Relaxed surfaces of YCu2Ga3 (P6/mmm)

Miller indices refer to the conventional cell with roughly a = 5.2 Å, c = 4.2 Å. A slab's termination, or an adsorbate's site, needn't be the most stable one. Unless it was free, the lattice is the bulk crystal's, which may come from another functional.

A (11-21) slab (20 Cu, 30 Ga and 10 Y atoms), relaxed in r2SCAN+rVV10:
60
Lattice="9.089 0 0 0 9.5866 0 0 0 26.279" pbc="T T F"
Ga 0 9.487 8.024
Ga 2.293 0.614 8.482
Ga 6.796 0.614 8.482
Ga 2.415 5.35 8.57
Ga 6.674 5.35 8.57
Cu 1.564 7.801 8.821
Cu 7.525 7.801 8.821
Y 0 2.916 8.872
Cu 3.019 3.048 8.855
Cu 6.07 3.048 8.855
Y 4.545 7.683 8.877
Ga 0 5.955 9.517
Ga 4.545 1.264 9.618
Ga 2.247 1.906 10.907
Ga 6.842 1.906 10.907
Ga 2.245 6.693 10.899
Ga 6.844 6.693 10.899
Cu 3.014 9.151 10.866
Cu 6.075 9.151 10.866
Y 4.545 4.338 11.022
Cu 1.504 4.359 10.954
Cu 7.585 4.359 10.954
Y 0 9.063 11.115
Ga 0 2.621 12.004
Ga 4.545 7.451 12.004
Y 4.545 0.954 13.074
Ga 2.272 3.348 13.139
Ga 6.817 3.348 13.139
Cu 2.986 5.745 13.125
Cu 6.103 5.745 13.125
Ga 2.272 8.141 13.139
Ga 6.817 8.141 13.139
Cu 1.559 0.951 13.154
Cu 7.53 0.951 13.154
Y 0 5.742 13.205
Ga 4.545 4.075 14.275
Ga 0 8.832 14.275
Y 4.545 7.22 15.164
Cu 3.041 2.337 15.325
Cu 6.048 2.337 15.325
Y 0 2.359 15.257
Ga 2.299 0.003 15.38
Ga 6.79 0.003 15.38
Ga 2.297 4.79 15.372
Ga 6.792 4.79 15.372
Cu 1.53 7.132 15.413
Cu 7.559 7.132 15.413
Ga 0 5.432 16.661
Ga 4.545 0.742 16.762
Cu 1.526 3.648 17.424
Cu 7.563 3.648 17.424
Y 4.545 3.781 17.407
Y 0 8.6 17.402
Cu 2.98 8.482 17.458
Cu 6.109 8.482 17.458
Ga 2.13 1.347 17.709
Ga 6.959 1.347 17.709
Ga 2.251 6.082 17.797
Ga 6.838 6.082 17.797
Ga 4.545 6.796 18.255

A (20-21) slab (24 Cu, 36 Ga and 12 Y atoms), relaxed in r2SCAN+rVV10:
72
Lattice="9.5866 0 0 -2.8724 10.0944 0 0 0 27.1626" pbc="T T F"
Y 6.598 10.071 7.984
Ga 0.93 2.817 8.426
Ga -0.578 8.212 8.426
Ga 6.391 0.474 8.497
Ga 5.564 2.901 8.513
Cu 3.19 3.627 8.525
Ga 4.824 5.499 8.482
Ga 4.23 8.013 8.466
Cu 1.783 8.712 8.478
Cu 6.587 7.237 8.932
Cu 7.969 2.37 8.955
Y 3.314 0.939 9.72
Y 1.899 6.012 9.67
Cu 6.75 4.647 9.942
Ga -0.474 3.973 10.431
Ga -1.184 6.469 10.409
Cu 5.187 9.663 10.391
Ga 0.209 1.453 10.61
Ga -1.938 8.962 10.607
Ga 2.879 8.993 10.61
Ga 4.386 3.989 10.66
Cu 1.885 3.309 10.915
Cu 0.446 8.281 10.967
Y 6.705 1.962 11.638
Y 5.3 6.907 11.588
Cu 1.892 0.516 12.332
Cu 0.435 5.6 12.263
Ga 7.642 4.906 12.473
Ga 3.592 2.388 12.551
Ga 2.842 4.901 12.596
Ga 2.13 7.429 12.614
Ga 1.455 9.962 12.575
Ga 6.233 9.954 12.585
Cu 3.862 9.253 12.914
Cu 5.251 4.238 13.002
Y 0.49 2.887 13.554
Y -0.957 7.892 13.609
Cu 5.258 1.526 14.249
Cu 3.869 6.541 14.161
Ga 6.99 3.35 14.548
Ga 2.887 0.825 14.577
Ga 7.665 0.817 14.587
Ga 6.278 5.878 14.567
Ga 5.528 8.391 14.612
Ga 1.478 5.873 14.69
Cu 0.514 0.169 14.831
Cu -0.901 5.179 14.899
Y 2.415 8.817 15.525
Y 3.82 3.872 15.575
Cu 8.674 2.498 16.196
Cu 7.235 7.47 16.248
Ga 4.734 6.79 16.503
Ga 1.471 1.816 16.556
Ga 6.241 1.786 16.552
Ga -0.676 9.326 16.552
Ga 0.008 6.806 16.731
Cu 3.933 1.116 16.772
Ga 0.717 4.31 16.754
Cu 2.37 6.132 17.221
Y 5.806 9.84 17.442
Y 7.221 4.767 17.492
Cu 2.533 3.542 18.231
Cu 1.151 8.409 18.207
Cu 5.93 7.152 18.638
Ga 3.556 7.878 18.65
Ga 5.602 0.21 18.665
Cu 7.337 2.067 18.685
Ga 0.111 2.566 18.736
Ga 4.89 2.766 18.697
Ga 4.296 5.28 18.681
Ga -1.397 7.962 18.737
Y 2.522 0.708 19.179
